Relaxed structures: Fm-3m Ir(111) on P-3m1 BaMg2Sb2(0001)

3 cells of Ir(111) on 1 of BaMg2Sb2(0001), with [11-2] along [11-20]; the film is strained by +1.8% and +1.8% in the plane and −0.7% along its normal. The learned potential PET-MAD placed the film on the substrate, for up to three pairs of terminations. DFT then relaxed up to 6 Å on each side of the interface, with the rest of the substrate held and the rest of the film rigid, and the same atoms of each slab alone.

The interface (Ba3Ir18Mg6Sb6), relaxed in r2SCAN+rVV10:
33
Lattice="4.7759 0 0 -2.3879 4.136 0 0 0 48" pbc="T T F"
Mg 2.384 1.381 6.684
Sb -0.002 2.758 7.217
Ba 0.001 0.003 9.522
Sb 2.388 1.379 11.704
Mg 0 2.757 12.582
Mg 2.388 1.379 14.6
Sb 0 2.757 15.478
Ba 0 0 17.666
Sb 2.388 1.379 19.853
Mg 0 2.757 20.731
Mg 2.388 1.379 22.749
Sb 0 2.757 23.627
Ba -0.002 0.008 25.781
Sb 2.396 1.388 28.09
Mg 0.009 2.77 28.372
Ir 3.241 0.072 30.447
Ir 0.833 1.311 30.439
Ir 3.124 2.755 30.444
Ir 0.012 0.004 32.63
Ir 0.015 2.759 32.59
Ir 2.395 1.375 32.658
Ir -0.782 1.388 34.8
Ir 1.601 2.762 34.803
Ir -0.779 4.131 34.804
Ir 3.196 0.002 37.004
Ir 0.807 1.381 37.004
Ir -1.58 2.76 37.004
Ir 0.014 0.002 39.19
Ir 2.401 1.38 39.19
Ir 0.014 2.759 39.19
Ir -0.785 1.378 41.326
Ir 1.603 2.757 41.326
Ir -0.785 4.135 41.326

The strained slab of Fm-3m Ir(111) alone (Ir18), relaxed in r2SCAN+rVV10:
18
Lattice="4.7759 0 0 -2.3879 4.136 0 0 0 24" pbc="T T F"
Ir 3.195 0.006 6.584
Ir 0.807 1.385 6.584
Ir -1.581 2.763 6.584
Ir 0.014 0.011 8.725
Ir 2.402 1.39 8.725
Ir 0.014 2.768 8.725
Ir 1.609 0.018 10.905
Ir -0.779 1.396 10.905
Ir 1.609 2.775 10.905
Ir 3.197 0.012 13.112
Ir 0.809 1.391 13.112
Ir -1.579 2.769 13.112
Ir 0.015 0.011 15.297
Ir 2.403 1.39 15.297
Ir 0.015 2.769 15.297
Ir 1.604 0.009 17.434
Ir -0.784 1.388 17.434
Ir 1.604 2.766 17.434
